Relaxed surfaces of Sc2GeO5 (C2/c)

Miller indices refer to the conventional cell with roughly a = 14.1 Å, b = 6.5 Å, c = 10.1 Å, beta = 122.2°. A slab's termination, or an adsorbate's site, needn't be the most stable one. Unless it was free, the lattice is the bulk crystal's, which may come from another functional.

A (110) slab (8 Ge, 40 O and 16 Sc atoms), relaxed in r2SCAN+rVV10 with the first 22 atoms held:
64
Lattice="7.698 0 0 -3.0503 8.9609 0 0 0 25.8599" pbc="T T F"
Sc 4.594 6.849 11.213
O -0.383 1.929 11.262
Ge 1.612 5.245 11.3
Sc 0.321 8.362 11.548
Sc 3.512 2.618 11.748
O 5.299 3.782 11.921
O 4.719 0.932 12.147
O 1.944 3.871 12.317
O 1.451 6.664 12.282
Ge 6.426 1.055 12.466
O 4.09 8.443 12.686
O 4.946 6.227 13.173
Ge 5.66 4.654 13.394
O 2.445 1.838 13.543
O -0.112 8.006 13.578
O -0.331 4.777 13.713
O 6.787 1.927 13.939
Sc 0.877 3.092 14.112
Sc 1.017 6.308 14.312
Ge 2.776 0.464 14.559
O 4.772 3.78 14.598
Sc 4.442 7.821 14.647
O 0.038 5.462 7.612
O 3.062 6.557 7.901
O 4.943 0.437 7.998
O 2.392 3.519 8.067
O 1.898 0.007 8.329
Ge 0.755 4.078 8.325
Sc 3.384 1.477 8.599
O -0.131 2.604 8.709
Sc 3.833 4.919 8.718
Ge 2.483 7.95 8.749
Sc -0.737 6.967 8.861
O 5.57 5.553 9.522
O 4.475 2.971 9.575
Sc 0.687 0.736 9.78
O 1.043 7.537 9.754
O 3.788 8.332 9.901
O 0.429 4.744 10.115
Sc 6.297 3.49 10.168
O 2.601 1.298 10.53
O 3.153 5.469 10.511
O -1.421 7.797 10.754
O 2.76 6.873 15.106
O 1.235 0.24 15.349
O 1.788 4.411 15.33
O 3.959 0.965 15.745
Sc 5.789 2.219 15.692
O 5.248 6.338 15.959
Sc 3.702 4.974 16.079
O 0.295 7.133 16.105
O 6.517 0.157 16.337
O -0.087 2.739 16.285
Sc 2.076 7.703 16.999
Sc 0.556 0.79 17.142
Ge -1.145 6.72 17.111
O 4.519 3.106 17.15
Sc 1.004 4.233 17.261
Ge 3.634 1.631 17.535
O 2.491 5.702 17.531
O 1.996 2.19 17.793
O -0.555 5.272 17.862
O -1.723 8.113 17.959
O 4.351 0.247 18.248

A (10-1) slab (20 Ge, 100 O and 40 Sc atoms), relaxed in r2SCAN+rVV10 with the first 64 atoms held:
160
Lattice="6.509 0 0 0 12.3877 0 0 0 39.2836" pbc="T T F"
O 5.929 0.647 14.835
O 3.834 6.841 14.835
O 1.258 5.943 14.863
O 1.996 12.137 14.863
Sc 5.724 5.966 15.148
Sc 4.039 12.16 15.148
Ge 0.663 0.133 15.928
Ge 2.592 6.327 15.928
O 5.879 3.901 16.008
O 3.884 10.095 16.008
O 3.045 4.807 16.649
O 0.21 11.001 16.649
Sc 1.606 3.296 16.673
Sc 1.648 9.49 16.673
O 1.077 1.307 17.144
O 2.177 7.501 17.144
O 5.432 6.182 17.243
O 4.332 12.376 17.243
O 3.464 2.682 17.739
Sc 4.903 4.193 17.714
O 6.299 8.875 17.739
Sc 4.861 10.387 17.714
O 0.63 3.588 18.379
O 2.625 9.781 18.379
Ge 3.917 1.162 18.459
Ge 5.846 7.356 18.459
Sc 0.785 1.523 19.239
Sc 2.47 7.717 19.239
O 5.251 1.546 19.524
O 4.513 7.74 19.524
O 2.675 0.648 19.552
O 0.58 6.842 19.552
O 2.675 5.616 19.732
O 0.58 11.81 19.732
O 5.251 4.719 19.759
O 4.513 10.912 19.759
Sc 0.785 4.741 20.044
Sc 2.47 10.935 20.044
Ge 3.917 5.102 20.825
Ge 5.846 11.296 20.825
O 0.63 2.677 20.905
O 2.625 8.87 20.905
O 3.464 3.583 21.545
O 6.299 9.776 21.545
Sc 4.903 2.071 21.569
Sc 4.861 8.265 21.569
O 5.432 0.082 22.041
O 4.332 6.276 22.041
O 1.077 4.957 22.139
O 2.177 11.151 22.139
O 3.045 1.457 22.635
Sc 1.606 2.968 22.611
O 0.21 7.651 22.635
Sc 1.648 9.162 22.611
O 5.879 2.363 23.275
O 3.884 8.557 23.275
Ge 0.663 6.131 23.355
Ge 2.592 12.325 23.355
Sc 5.724 0.298 24.136
Sc 4.039 6.492 24.136
O 1.258 0.321 24.42
O 5.929 5.617 24.448
O 1.996 6.515 24.42
O 3.834 11.811 24.448
O 4.708 2.116 7.565
O 3.975 4.994 7.646
O 5.055 8.31 7.565
O 5.788 11.188 7.646
Sc 4.552 0.241 8.144
Sc 5.212 6.435 8.144
Ge 4.079 3.463 8.457
Ge 5.685 9.657 8.457
O 0.562 5.821 8.574
O 2.692 12.015 8.574
O 2.592 2.975 9.268
O 0.662 9.169 9.268
Sc 0.76 3.963 9.471
Sc 2.494 10.157 9.471
O 5.195 3.881 9.804
O 4.568 10.075 9.804
O 0.539 1.834 9.978
O 2.715 8.028 9.978
O 4.436 0.83 10.147
O 5.327 7.024 10.147
Sc 2.378 0.908 10.172
Sc 0.877 7.102 10.172
Ge 5.818 1.342 11.094
O 0.736 5.032 11.097
Ge 3.946 7.535 11.094
O 2.518 11.226 11.097
Sc 4.877 4.51 11.777
O 3.449 6.031 11.822
Sc 4.886 10.704 11.777
O 6.314 12.225 11.822
O 2.198 1.168 12.309
O 5.434 2.531 12.293
O 1.056 7.362 12.309
O 4.329 8.725 12.293
O 3.037 3.854 12.783
Sc 1.616 5.391 12.836
O 0.217 10.048 12.783
Sc 1.638 11.585 12.836
Ge 2.59 2.345 13.533
O 5.884 4.824 13.474
Ge 0.665 8.539 13.533
O 3.879 11.018 13.474
Sc 5.725 2.742 14.351
Sc 4.039 8.936 14.351
O 1.267 2.769 14.606
O 1.988 8.963 14.606
O 3.827 1.864 14.651
O 5.937 8.058 14.651
O 3.827 4.4 24.633
O 5.937 10.594 24.633
O 1.267 3.495 24.677
O 1.988 9.689 24.677
Sc 5.725 3.522 24.933
Sc 4.039 9.716 24.933
O 5.884 1.44 25.81
Ge 2.59 3.919 25.751
O 3.879 7.634 25.81
Ge 0.665 10.113 25.751
Sc 1.616 0.873 26.447
Sc 1.638 7.067 26.447
O 3.037 2.41 26.5
O 0.217 8.604 26.5
O 5.434 3.733 26.99
O 2.198 5.096 26.975
O 4.329 9.927 26.99
O 1.056 11.29 26.975
O 3.449 0.233 27.461
Sc 4.877 1.754 27.506
O 6.314 6.427 27.461
Sc 4.886 7.948 27.506
O 0.736 1.232 28.186
Ge 5.818 4.923 28.189
O 2.518 7.426 28.186
Ge 3.946 11.116 28.189
Sc 2.378 5.356 29.112
O 4.436 5.434 29.136
Sc 0.877 11.55 29.112
O 5.327 11.628 29.136
O 0.539 4.43 29.305
O 2.715 10.624 29.305
O 5.195 2.383 29.48
O 4.568 8.577 29.48
Sc 0.76 2.301 29.813
Sc 2.494 8.495 29.813
O 2.592 3.289 30.016
O 0.662 9.483 30.016
O 0.562 0.443 30.71
O 2.692 6.637 30.71
Ge 4.079 2.801 30.826
Ge 5.685 8.995 30.826
Sc 4.552 6.023 31.14
Sc 5.212 12.217 31.14
O 3.975 1.271 31.638
O 5.788 7.464 31.638
O 4.708 4.148 31.719
O 5.055 10.342 31.719
